Relaxed structures from a DFT study of CH adsorbed on Si-terminated C49-TiSi2(021) (axes a < c < b)

They can include metastable forms and reference structures, such as a clean host or a free molecule. Learned potentials proposed many of the starting structures, and made any amorphous part.

A slab (CHSi60Ti30), relaxed in rev-vdW-DF2 with the first 50 atoms held:
92
Lattice="11.7086 0 0 -1.6479 11.592 0 0 0 22.5" pbc="T T F"
Si 1.822 2.099 6
Si 10.859 4.418 6
Si 8.188 6.736 6
Si 5.517 9.055 6
Si 2.845 11.373 6
Si 8.806 2.053 6.371
Si 6.135 4.371 6.371
Si 3.464 6.689 6.371
Si 0.793 9.008 6.371
Si 9.83 11.326 6.371
Ti 7.108 0.096 7.026
Ti 4.437 2.414 7.026
Ti 1.766 4.732 7.026
Ti -0.906 7.051 7.026
Ti 8.132 9.369 7.026
Ti 11.299 2.226 7.299
Ti 8.627 4.544 7.299
Ti 5.956 6.863 7.299
Ti 3.285 9.181 7.299
Ti 0.614 11.499 7.299
Si 9.6 0.269 7.954
Si 6.929 2.587 7.954
Si 4.258 4.906 7.954
Si 1.586 7.224 7.954
Si -1.085 9.543 7.954
Si 4.876 0.222 8.325
Si 2.205 2.541 8.325
Si -0.466 4.859 8.325
Si 8.571 7.177 8.325
Si 5.9 9.496 8.325
Si 0.732 0.844 9.162
Si 9.77 3.162 9.162
Si 7.098 5.481 9.162
Si 4.427 7.799 9.162
Si 1.756 10.117 9.162
Si 7.717 0.797 9.533
Si 5.045 3.115 9.533
Si 2.374 5.434 9.533
Si -0.297 7.752 9.533
Si 8.74 10.07 9.533
Ti 3.347 1.158 10.188
Ti 0.676 3.477 10.188
Ti 9.713 5.795 10.188
Ti 7.042 8.114 10.188
Ti 4.371 10.432 10.188
Ti 10.209 0.97 10.46
Ti 7.538 3.289 10.46
Ti 4.866 5.607 10.46
Ti 2.195 7.926 10.46
Ti -0.476 10.244 10.46
Si 5.84 1.344 11.122
Si 3.17 3.656 11.132
Si 0.502 5.971 11.132
Si 9.546 8.29 11.122
Si 6.859 10.601 11.15
Si 1.15 1.328 11.516
Si 10.19 3.644 11.516
Si 7.515 5.962 11.509
Si 4.838 8.273 11.521
Si 2.173 10.597 11.509
Si 8.722 1.95 12.325
Si 6.047 4.277 12.33
Si 3.375 6.587 12.338
Si 0.712 8.907 12.33
Si 9.74 11.228 12.325
Si 3.925 1.829 12.8
Si 1.264 4.154 12.809
Si 10.296 6.462 12.8
Si 7.651 8.758 12.774
Si 4.922 11.125 12.774
Ti 11.26 2.181 13.346
Ti 8.579 4.499 13.337
Ti 0.576 11.445 13.337
Ti 5.915 6.825 13.385
Ti 3.253 9.135 13.385
Ti 6.46 2.063 13.604
Ti 3.8 4.36 13.589
Ti 1.11 6.694 13.589
Ti 10.17 9.005 13.604
Ti 7.491 11.33 13.623
Si 5.864 9.454 14.309
Si 4.782 0.162 14.354
Si 2.126 2.447 14.353
Si -0.548 4.768 14.353
Si 8.524 7.076 14.354
Si 8.891 2.152 14.638
Si 9.917 11.423 14.638
Si 6.2 4.474 14.655
Si 3.533 6.769 14.688
Si 0.885 9.086 14.655
C 4.746 8.166 15.008
H 4.814 8.245 16.108

A slab (CHSi60Ti30), relaxed in rev-vdW-DF2 with the first 50 atoms held:
92
Lattice="11.7086 0 0 -1.6479 11.592 0 0 0 22.5" pbc="T T F"
Si 1.822 2.099 6
Si 10.859 4.418 6
Si 8.188 6.736 6
Si 5.517 9.055 6
Si 2.845 11.373 6
Si 8.806 2.053 6.371
Si 6.135 4.371 6.371
Si 3.464 6.689 6.371
Si 0.793 9.008 6.371
Si 9.83 11.326 6.371
Ti 7.108 0.096 7.026
Ti 4.437 2.414 7.026
Ti 1.766 4.732 7.026
Ti -0.906 7.051 7.026
Ti 8.132 9.369 7.026
Ti 11.299 2.226 7.299
Ti 8.627 4.544 7.299
Ti 5.956 6.863 7.299
Ti 3.285 9.181 7.299
Ti 0.614 11.499 7.299
Si 9.6 0.269 7.954
Si 6.929 2.587 7.954
Si 4.258 4.906 7.954
Si 1.586 7.224 7.954
Si -1.085 9.543 7.954
Si 4.876 0.222 8.325
Si 2.205 2.541 8.325
Si -0.466 4.859 8.325
Si 8.571 7.177 8.325
Si 5.9 9.496 8.325
Si 0.732 0.844 9.162
Si 9.77 3.162 9.162
Si 7.098 5.481 9.162
Si 4.427 7.799 9.162
Si 1.756 10.117 9.162
Si 7.717 0.797 9.533
Si 5.045 3.115 9.533
Si 2.374 5.434 9.533
Si -0.297 7.752 9.533
Si 8.74 10.07 9.533
Ti 3.347 1.158 10.188
Ti 0.676 3.477 10.188
Ti 9.713 5.795 10.188
Ti 7.042 8.114 10.188
Ti 4.371 10.432 10.188
Ti 10.209 0.97 10.46
Ti 7.538 3.289 10.46
Ti 4.866 5.607 10.46
Ti 2.195 7.926 10.46
Ti -0.476 10.244 10.46
Si 5.845 1.338 11.132
Si 3.171 3.653 11.137
Si 0.498 5.971 11.137
Si 9.536 8.289 11.137
Si 6.865 10.608 11.137
Si 1.145 1.32 11.513
Si 10.181 3.642 11.514
Si 7.515 5.955 11.515
Si 4.84 8.274 11.513
Si 2.172 10.597 11.511
Si 8.7 1.938 12.32
Si 6.037 4.249 12.32
Si 3.367 6.58 12.318
Si 0.704 8.905 12.326
Si 9.735 11.214 12.318
Si 3.919 1.825 12.808
Si 1.251 4.142 12.817
Si 10.29 6.46 12.814
Si 7.62 8.777 12.817
Si 4.95 11.093 12.808
Ti 11.261 2.184 13.34
Ti 5.921 6.82 13.341
Ti 3.236 9.129 13.332
Ti 0.568 11.443 13.332
Ti 8.583 4.493 13.384
Ti 6.44 2.024 13.623
Ti 3.785 4.379 13.611
Ti 1.118 6.687 13.607
Ti 10.158 9.004 13.607
Ti 7.497 11.318 13.61
Si 4.788 0.12 14.357
Si 2.132 2.458 14.367
Si -0.538 4.765 14.371
Si 8.488 7.094 14.371
Si 5.827 9.413 14.367
Si 3.535 6.807 14.628
Si 0.876 9.104 14.64
Si 9.936 11.414 14.628
Si 8.911 2.11 14.664
Si 6.177 4.483 14.663
C 7.613 3.376 15.132
H 7.621 3.386 16.236
